Relaxed structures: Ir(111) on La2SiO5(100) (X1 oxyorthosilicate structure)

The metal film is strained to fit the substrate, and the learned potential PET-MAD placed it. DFT then relaxed the substrate's upper half and the film's two nearest planes, with the rest of the film rigid.

The substrate's slab alone (16 La, 40 O and 8 Si atoms), relaxed in r2SCAN+rVV10:
64
Lattice="0 7.0313 0 -14.9259 0 0 0 0 27.1614" pbc="T T F"
O -14.473 2.082 5.517
O -7.01 2.082 5.517
O -9.521 3.376 5.5
O -2.059 3.376 5.5
O -11.643 5.598 5.518
O -4.18 5.598 5.518
O -9.131 6.892 5.501
O -1.668 6.892 5.501
La -11.868 3.272 5.561
La -4.406 3.272 5.561
La -14.246 6.788 5.561
La -6.784 6.788 5.561
Si -8.054 3.193 6.141
Si -0.591 3.193 6.141
Si -10.6 6.709 6.142
Si -3.137 6.709 6.142
O -11.616 1.001 6.192
O -4.153 1.001 6.192
O -14.501 4.517 6.192
O -7.038 4.517 6.192
O -8.333 2.943 7.774
O -0.87 2.943 7.774
O -12.096 3.306 7.822
O -4.633 3.306 7.822
O -10.321 6.459 7.774
O -2.858 6.459 7.774
O -14.023 6.822 7.823
O -6.56 6.822 7.823
La -12.117 0.99 8.697
La -4.654 0.99 8.697
La -14.003 4.506 8.697
La -6.54 4.506 8.697
La -8.4 0.771 8.993
La -0.937 0.771 8.993
La -10.256 4.287 8.993
La -2.793 4.287 8.993
O -10.302 1.939 9.839
O -2.839 1.939 9.839
O -8.354 5.455 9.84
O -0.891 5.455 9.84
O -14.054 2.285 9.889
O -6.591 2.285 9.889
O -12.064 5.801 9.889
O -4.602 5.801 9.889
O -7.891 0.739 11.488
O -0.429 0.739 11.488
Si -14.332 2.057 11.528
Si -6.869 2.057 11.528
O -10.765 4.254 11.488
O -3.302 4.254 11.488
Si -11.788 5.573 11.527
Si -4.325 5.573 11.527
La -10.529 1.978 12.107
La -3.066 1.978 12.107
O -7.908 3.179 12.134
O -0.445 3.179 12.134
La -8.128 5.493 12.108
La -0.665 5.493 12.108
O -10.749 6.694 12.134
O -3.286 6.694 12.134
O -12.87 1.883 12.179
O -5.407 1.883 12.179
O -13.25 5.398 12.178
O -5.787 5.398 12.178

The strained film alone (68 Ir atoms), relaxed in r2SCAN+rVV10:
68
Lattice="0 7.0313 0 -14.9259 0 0 0 0 27.1614" pbc="T T F"
Ir -10.813 0.158 14.376
Ir -13.447 0.571 14.376
Ir -1.155 0.985 14.376
Ir -3.789 1.399 14.376
Ir -6.423 1.812 14.376
Ir -9.057 2.226 14.376
Ir -11.691 2.639 14.376
Ir -14.325 3.053 14.376
Ir -2.033 3.467 14.376
Ir -4.667 3.88 14.376
Ir -7.301 4.294 14.376
Ir -9.935 4.707 14.376
Ir -12.569 5.121 14.376
Ir -0.277 5.535 14.376
Ir -2.911 5.948 14.376
Ir -5.545 6.362 14.376
Ir -8.179 6.776 14.376
Ir -14.891 0.019 16.573
Ir -2.599 0.433 16.573
Ir -5.233 0.846 16.573
Ir -7.867 1.26 16.573
Ir -10.501 1.674 16.573
Ir -13.135 2.087 16.573
Ir -0.843 2.501 16.573
Ir -3.477 2.914 16.573
Ir -6.111 3.328 16.573
Ir -8.745 3.742 16.573
Ir -11.379 4.155 16.573
Ir -14.013 4.569 16.573
Ir -1.721 4.982 16.573
Ir -4.355 5.396 16.573
Ir -6.989 5.81 16.573
Ir -9.623 6.223 16.573
Ir -12.257 6.637 16.573
Ir -6.683 0.291 18.768
Ir -9.317 0.705 18.768
Ir -11.951 1.118 18.768
Ir -14.585 1.532 18.768
Ir -2.293 1.945 18.768
Ir -4.927 2.359 18.768
Ir -7.561 2.773 18.768
Ir -10.195 3.186 18.768
Ir -12.829 3.6 18.768
Ir -0.537 4.013 18.768
Ir -3.171 4.427 18.768
Ir -5.805 4.841 18.768
Ir -8.439 5.254 18.768
Ir -11.073 5.668 18.768
Ir -13.707 6.082 18.768
Ir -1.415 6.495 18.768
Ir -4.049 6.909 18.768
Ir -10.78 0.153 20.982
Ir -13.414 0.567 20.982
Ir -1.122 0.98 20.982
Ir -3.756 1.394 20.982
Ir -6.39 1.807 20.982
Ir -9.024 2.221 20.982
Ir -11.658 2.635 20.982
Ir -14.292 3.048 20.982
Ir -2 3.462 20.982
Ir -4.634 3.876 20.982
Ir -7.268 4.289 20.982
Ir -9.902 4.703 20.982
Ir -12.536 5.116 20.982
Ir -0.244 5.53 20.982
Ir -2.878 5.944 20.982
Ir -5.512 6.357 20.982
Ir -8.146 6.771 20.982
